Relaxed point defects in TiV2C (Cmcm)

Each is one defect in a periodic cell, named by the atoms that it adds and removes. Nearby atoms may have rearranged, and its site needn't be the most stable one. Unless it was free, the lattice is the bulk crystal's, which may come from another functional.

Be in place of one C atom (BeC23Ti24V48), relaxed in r2SCAN:
96
Lattice="0 8.7189 6.8469 -9.2043 0 -6.8469 -18.4086 -17.4377 -13.6937" pbc="T T T"
V -24.542 -14.414 -17.502
V -23.008 -16.113 -16.73
C -21.475 -15.376 -15.405
Ti -23.011 -13.537 -15.405
C -26.071 -11.021 -15.387
C -23.011 -11.022 -15.405
V -19.94 -16.111 -14.081
V -24.546 -11.755 -14.074
V -21.489 -11.754 -14.084
V -20.005 -10.011 -13.353
V -18.409 -14.404 -13.311
V -23.023 -10.05 -13.305
C -16.876 -15.154 -11.982
Ti -19.996 -12.65 -11.982
Ti -16.821 -12.65 -11.982
C -21.476 -10.775 -11.982
Be -18.409 -10.814 -11.982
Ti -24.551 -8.268 -11.982
Ti -21.499 -8.245 -11.982
Ti -18.409 -8.209 -11.982
V -21.48 -5.682 -10.654
V -18.409 -5.673 -10.655
V -15.337 -5.682 -10.654
V -20.005 -10.011 -10.611
V -16.812 -10.011 -10.611
V -15.328 -11.754 -9.88
V -19.942 -7.386 -9.892
V -16.876 -7.386 -9.892
V -13.809 -7.394 -9.883
V -18.409 -11.77 -9.829
Ti -18.409 -9.183 -8.559
Ti -12.278 -9.177 -8.568
C -18.409 -6.656 -8.558
C -15.342 -6.657 -8.558
C -12.271 -6.657 -8.559
Ti -19.951 -4.821 -8.565
Ti -16.867 -4.821 -8.565
Ti -13.806 -4.818 -8.559
C -19.95 -2.302 -8.577
C -16.867 -2.302 -8.577
C -13.806 -2.303 -8.559
Ti -15.335 -9.177 -8.549
V -18.409 -3.051 -7.289
V -16.877 -7.392 -7.234
V -13.804 -7.394 -7.234
V -10.737 -7.386 -7.225
V -15.328 -3.036 -7.237
V -12.272 -3.036 -7.227
V -15.338 -5.695 -6.462
V -12.276 -5.682 -6.463
V -9.204 -5.673 -6.462
V -16.812 -1.292 -6.506
V -13.794 -1.331 -6.458
V -10.736 -1.326 -6.457
C -13.808 -6.424 -5.135
C -10.743 -6.4 -5.135
C -7.666 -6.4 -5.135
Ti -13.802 -3.906 -5.135
Ti -10.741 -3.905 -5.135
Ti -7.668 -3.905 -5.135
C -15.341 -2.056 -5.135
C -12.267 -2.067 -5.135
C -9.204 -2.061 -5.135
Ti -15.318 0.474 -5.135
Ti -12.267 0.451 -5.135
Ti -9.204 0.457 -5.135
V -13.794 -1.331 -3.812
V -10.736 -1.326 -3.813
V -7.673 -1.326 -3.813
V -12.275 3.024 -3.808
V -9.204 3.034 -3.806
V -12.272 -3.036 -3.043
V -9.204 -3.033 -3.048
V -6.137 -3.036 -3.043
V -10.736 1.327 -3.036
V -7.673 1.327 -3.036
Ti -9.204 -0.464 -1.712
Ti -6.13 -0.458 -1.721
Ti -3.074 -0.458 -1.702
C -9.204 2.062 -1.712
C -6.138 2.062 -1.712
Ti -10.746 3.898 -1.705
Ti -7.662 3.898 -1.705
C -10.746 6.417 -1.693
V -7.671 1.333 -0.378
V -4.605 1.324 -0.387
V -9.204 5.686 -0.375
V -6.133 3.036 0.384
V -3.071 3.024 0.385
V -7.673 7.393 0.39
C -4.6 2.295 1.712
C -1.532 2.284 1.712
Ti -4.606 4.813 1.712
C -6.142 6.652 1.712
V -4.615 7.388 3.035
V -3.08 5.683 3.814
